Relaxed structures: R-3m Bi2Te3(0001) on P4/nmm WO3(001)

5 cells of Bi2Te3(0001) on 3 of WO3(001), with [10-10] along [110]; the film is strained by +2.4% and −1.5% in the plane and −0.5% along its normal. The learned potential PET-MAD placed the film on the substrate, for up to three pairs of terminations. DFT then relaxed up to 6 Å on each side of the interface, with the rest of the substrate held and the rest of the film rigid, and the same atoms of each slab alone.

The strained slab of R-3m Bi2Te3(0001) alone (30 Bi and 45 Te atoms), relaxed in r2SCAN+rVV10:
75
Lattice="5.3025 5.3025 0 -10.6049 5.3025 0 0 0 43.2" pbc="T T F"
Te -1.889 1.842 7.388
Te 2.354 2.902 7.388
Te -5.069 5.024 7.388
Te -0.827 6.084 7.388
Te -4.009 9.265 7.388
Bi -4.336 2.577 9.081
Bi -0.094 3.637 9.081
Bi 4.148 4.698 9.081
Bi -7.517 5.758 9.081
Bi -3.275 6.819 9.081
Te 0.645 1.193 11.117
Te -2.537 4.375 11.117
Te 1.705 5.435 11.117
Te -5.718 7.556 11.117
Te -1.476 8.617 11.117
Bi -1.789 1.941 13.15
Bi 2.453 3.002 13.15
Bi -4.971 5.123 13.15
Bi -0.729 6.183 13.15
Bi -3.91 9.365 13.15
Te -4.248 2.664 14.86
Te -0.006 3.724 14.86
Te 4.236 4.785 14.86
Te -7.429 5.845 14.86
Te -3.187 6.906 14.86
Te 0.645 1.195 17.862
Te -2.536 4.376 17.862
Te 1.706 5.437 17.862
Te -5.718 7.558 17.862
Te -1.476 8.618 17.862
Bi -1.807 1.922 19.568
Bi 2.434 2.982 19.568
Bi -4.989 5.103 19.568
Bi -0.747 6.164 19.568
Bi -3.928 9.345 19.568
Te -4.272 2.636 21.597
Te -0.03 3.697 21.597
Te 4.212 4.757 21.597
Te -7.454 5.818 21.597
Te -3.212 6.878 21.597
Bi 0.685 1.234 23.627
Bi -2.496 4.416 23.627
Bi 1.746 5.476 23.627
Bi -5.678 7.597 23.627
Bi -1.436 8.658 23.627
Te -1.774 1.957 25.337
Te 2.469 3.017 25.337
Te -4.955 5.138 25.337
Te -0.713 6.199 25.337
Te -3.894 9.38 25.337
Te -4.304 2.609 28.339
Te -0.062 3.669 28.339
Te 4.18 4.73 28.339
Te -7.485 5.79 28.339
Te -3.243 6.851 28.339
Bi 0.667 1.215 30.045
Bi -2.514 4.396 30.045
Bi 1.728 5.457 30.045
Bi -5.696 7.578 30.045
Bi -1.454 8.638 30.045
Te -1.775 1.954 32.07
Te 2.467 3.015 32.07
Te -4.956 5.136 32.07
Te -0.715 6.196 32.07
Te -3.896 9.378 32.07
Bi -4.218 2.691 34.127
Bi 0.024 3.752 34.127
Bi 4.266 4.812 34.127
Bi -7.399 5.873 34.127
Bi -3.158 6.933 34.127
Te 0.754 1.302 35.824
Te -6.669 3.423 35.824
Te -2.427 4.484 35.824
Te 1.815 5.544 35.824
Te -5.609 7.665 35.824
